Relaxed surfaces of Ti4SiN2 (Cmcm)

Miller indices refer to the conventional cell with roughly a = 3.2 Å, b = 10.2 Å, c = 10.7 Å. A slab's termination, or an adsorbate's site, needn't be the most stable one. Unless it was free, the lattice is the bulk crystal's, which may come from another functional.

A (130) slab (16 N, 8 Si and 32 Ti atoms), relaxed in RPBE:
56
Lattice="6.9992 0 0 0 10.7087 0 0 0 23.2055" pbc="T T F"
Si 6.642 8.032 7.15
Ti 2.113 8.032 7.635
Ti 4.607 6.502 7.765
Ti 4.607 9.561 7.765
N 2.554 6.033 7.91
N 2.554 10.03 7.91
N 5.318 0.678 8.251
N 5.318 4.676 8.251
Ti 0.413 5.447 8.268
Ti 0.413 10.616 8.268
Si 1.266 2.677 8.508
Ti 3.307 1.113 8.638
Ti 3.307 4.242 8.638
Ti 5.753 2.677 8.652
Si 4.492 8.032 9.734
Ti 0.008 8.032 9.788
Ti 2.462 6.499 10.024
Ti 2.462 9.564 10.024
N 0.4 6.012 10.25
N 0.4 10.051 10.25
Ti 5.302 5.367 10.469
Ti 5.302 10.696 10.469
N 3.206 0.675 10.659
N 3.206 4.679 10.659
Ti 1.163 1.169 10.916
Ti 1.163 4.186 10.916
Ti 3.642 2.677 11.017
Si 6.131 2.677 11.126
Si 2.348 8.032 12.079
Ti 4.837 8.032 12.189
Ti 0.317 6.523 12.29
Ti 0.317 9.54 12.29
N 5.274 6.03 12.546
N 5.274 10.034 12.546
Ti 3.177 0.013 12.737
Ti 3.177 5.342 12.737
N 1.081 0.658 12.955
N 1.081 4.696 12.955
Ti 6.018 1.144 13.181
Ti 6.018 4.21 13.181
Ti 1.473 2.677 13.418
Si 3.987 2.677 13.471
Ti 5.173 6.467 14.568
Ti 2.727 8.032 14.553
Ti 5.173 9.596 14.568
Si 0.214 8.032 14.697
Ti 1.067 0.093 14.937
Ti 1.067 5.262 14.937
N 3.161 6.033 14.954
N 3.161 10.03 14.954
N 5.925 0.679 15.295
N 5.925 4.676 15.295
Ti 3.872 1.148 15.44
Ti 3.872 4.207 15.44
Ti 6.367 2.677 15.57
Si 1.838 2.677 16.055

A (130) slab with O added as an adsorbate (16 N, 1 O, 8 Si and 32 Ti atoms), relaxed in RPBE with the first 28 atoms held:
57
Lattice="6.9992 0 0 0 10.7087 0 0 0 23.2055" pbc="T T F"
Si 6.642 8.032 5.9
Ti 2.113 8.032 6.385
Ti 4.607 6.502 6.515
Ti 4.607 9.561 6.515
N 2.554 6.033 6.66
N 2.554 10.03 6.66
N 5.318 0.678 7.001
N 5.318 4.676 7.001
Ti 0.413 5.447 7.018
Ti 0.413 10.616 7.018
Si 1.266 2.677 7.258
Ti 3.307 1.113 7.388
Ti 5.753 2.677 7.402
Ti 3.307 4.242 7.388
Ti 0.008 8.032 8.538
Si 4.492 8.032 8.484
Ti 2.462 6.499 8.774
Ti 2.462 9.564 8.774
N 0.4 6.012 9
N 0.4 10.051 9
Ti 5.302 5.367 9.219
Ti 5.302 10.696 9.219
N 3.206 0.675 9.409
N 3.206 4.679 9.409
Ti 1.163 1.169 9.666
Ti 1.163 4.186 9.666
Ti 3.642 2.677 9.767
Si 6.131 2.677 9.876
Si 2.346 8.032 10.843
Ti 4.834 8.032 10.943
Ti 0.309 6.523 11.041
Ti 0.309 9.54 11.041
N 5.267 6.023 11.306
N 5.267 10.041 11.306
Ti 3.174 0.025 11.497
Ti 3.174 5.33 11.497
N 1.07 0.661 11.698
N 1.07 4.694 11.698
Ti 5.992 1.166 11.933
Ti 5.992 4.188 11.933
Ti 1.444 2.677 12.128
Si 3.943 2.677 12.209
Ti 5.164 6.454 13.324
Ti 2.714 8.032 13.333
Ti 5.164 9.609 13.325
Si 0.203 8.031 13.441
Ti 1.097 0.134 13.677
Ti 1.097 5.222 13.677
N 3.164 6.024 13.718
N 3.164 10.04 13.718
N 5.986 0.641 13.967
N 5.986 4.714 13.967
Ti 3.902 1.223 14.254
Ti 3.902 4.132 14.254
Ti 6.321 2.677 14.412
Si 1.748 2.677 14.726
O 4.704 2.678 15.414

A (130) slab with O added as an adsorbate (16 N, 1 O, 8 Si and 32 Ti atoms), relaxed in RPBE with the first 28 atoms held:
57
Lattice="6.9992 0 0 0 10.7087 0 0 0 23.2055" pbc="T T F"
Si 6.642 8.032 5.9
Ti 2.113 8.032 6.385
Ti 4.607 6.502 6.515
Ti 4.607 9.561 6.515
N 2.554 6.033 6.66
N 2.554 10.03 6.66
N 5.318 0.678 7.001
N 5.318 4.676 7.001
Ti 0.413 5.447 7.018
Ti 0.413 10.616 7.018
Si 1.266 2.677 7.258
Ti 3.307 1.113 7.388
Ti 5.753 2.677 7.402
Ti 3.307 4.242 7.388
Ti 0.008 8.032 8.538
Si 4.492 8.032 8.484
Ti 2.462 6.499 8.774
Ti 2.462 9.564 8.774
N 0.4 6.012 9
N 0.4 10.051 9
Ti 5.302 5.367 9.219
Ti 5.302 10.696 9.219
N 3.206 0.675 9.409
N 3.206 4.679 9.409
Ti 1.163 1.169 9.666
Ti 1.163 4.186 9.666
Ti 3.642 2.677 9.767
Si 6.131 2.677 9.876
Si 2.359 8.032 10.867
Ti 0.312 6.514 11.036
Ti 4.84 8.031 10.954
Ti 0.312 9.549 11.036
N 5.288 6.041 11.328
N 5.288 10.022 11.329
Ti 3.206 0.004 11.485
Ti 3.206 5.35 11.485
N 1.086 0.658 11.694
N 1.086 4.696 11.694
Ti 6.018 1.138 11.935
Ti 6.018 4.216 11.935
Ti 1.473 2.677 12.159
Si 3.994 2.677 12.201
Ti 5.217 6.535 13.436
Si 0.355 8.032 13.353
Ti 2.864 8.031 13.384
Ti 5.216 9.528 13.436
N 3.129 5.905 13.632
N 3.13 10.158 13.632
Ti 1.105 0.08 13.657
Ti 1.103 5.273 13.657
N 5.957 0.682 14.052
N 5.957 4.672 14.052
Ti 3.916 1.162 14.173
Ti 3.917 4.194 14.173
Ti 6.429 2.677 14.332
O 4.497 8.031 14.495
Si 1.88 2.678 14.807
